Crystal record: Sr2OsBiO6 (R-3)

This crystal was built from Ba2OsBiO6 (R-3; itself a constructed crystal) by replacing Ba by Sr.

r2SCAN: meta-GGA DFT (VASP), gave the structure
HSE06: hybrid DFT (VASP), at the r2SCAN geometry
PBEsol: plane-wave DFT (VASP), relaxed for itself

Computing times, on virtual CPUs of a shared Intel Xeon server
Method | k-points | One run
r2SCAN (VASP) | 6×6×6 | 3.7 min on 6 CPUs
PBEsol (VASP) | 6×6×6 | 3.7 min on 2 CPUs
LAK (VASP) | 6×6×6 | 8.8 min on 4 CPUs
TASK (VASP) | 6×6×6 | 3.4 min on 4 CPUs
HSE12s (VASP) | 3×3×3 | 7.8 min on 16 CPUs
HSE06 (VASP) | 3×3×3 | 7.6 min on 16 CPUs
One run is the wall time to compute the 10-atom cell from scratch, at fixed geometry with those k-points, plus any analysis of its bands, orbitals and charges, which differs between methods. Semilocal runs correct the energies, forces and stresses of HSE12s (VASP) and HSE06 (VASP) for a coarse k-mesh, and a single run's time leaves them out.

Spin-orbit coupling is left out of the properties listed below, though the crystal holds Bi and Os. The HSE06 k-mesh is coarse, which can put its gap about 0.05 eV off. The spins were started parallel, and another order may lie lower. A review of the runs doubts the band gap and spin moment per atom from LAK (VASP), as the run may have ended in a false, metastable or unconverged electronic or spin state. A review of the runs doubts the spin moment per atom from LAK (VASP), as a missing or small moment may come from starting with too little spin, or none.

The crystal is trigonal (R-3). Its primitive cell in JSON:
{"lattice_angstrom": [[2.9995, 1.7317, 4.6736], [-2.9995, 1.7317, 4.6736], [0.0, -3.4635, 4.6736]], "species": ["O", "O", "O", "O", "O", "O", "Sr", "Sr", "Os", "Bi"], "fractional": [[0.2845, 0.6449, 0.814], [0.7155, 0.3551, 0.186], [0.814, 0.2845, 0.6449], [0.186, 0.7155, 0.3551], [0.6449, 0.814, 0.2845], [0.3551, 0.186, 0.7155], [0.2594, 0.2594, 0.2594], [0.7406, 0.7406, 0.7406], [0.5, 0.5, 0.5], [0.0, 0.0, 0.0]]}

Property | r2SCAN | HSE06 | PBEsol
Band gap (eV) | 0.71 | 1.79 | 0.00
Formation energy (eV/atom) | −2.044 | n/a | −1.905
Spin moment per atom (μB) | 0.30 | 0.30 | 0.30
Volume per atom (Å³) | 14.57 | n/a | 14.38

In r2SCAN the valence edge is mainly Os d and O p; the conduction edge is mainly Os d. LAK in the program VASP disagrees on the spin moment per atom, giving 0.00 μB.

At 0 K, the machine-learned potential MACE-MPA-0 finds no imaginary vibration in a supercell of 80 atoms.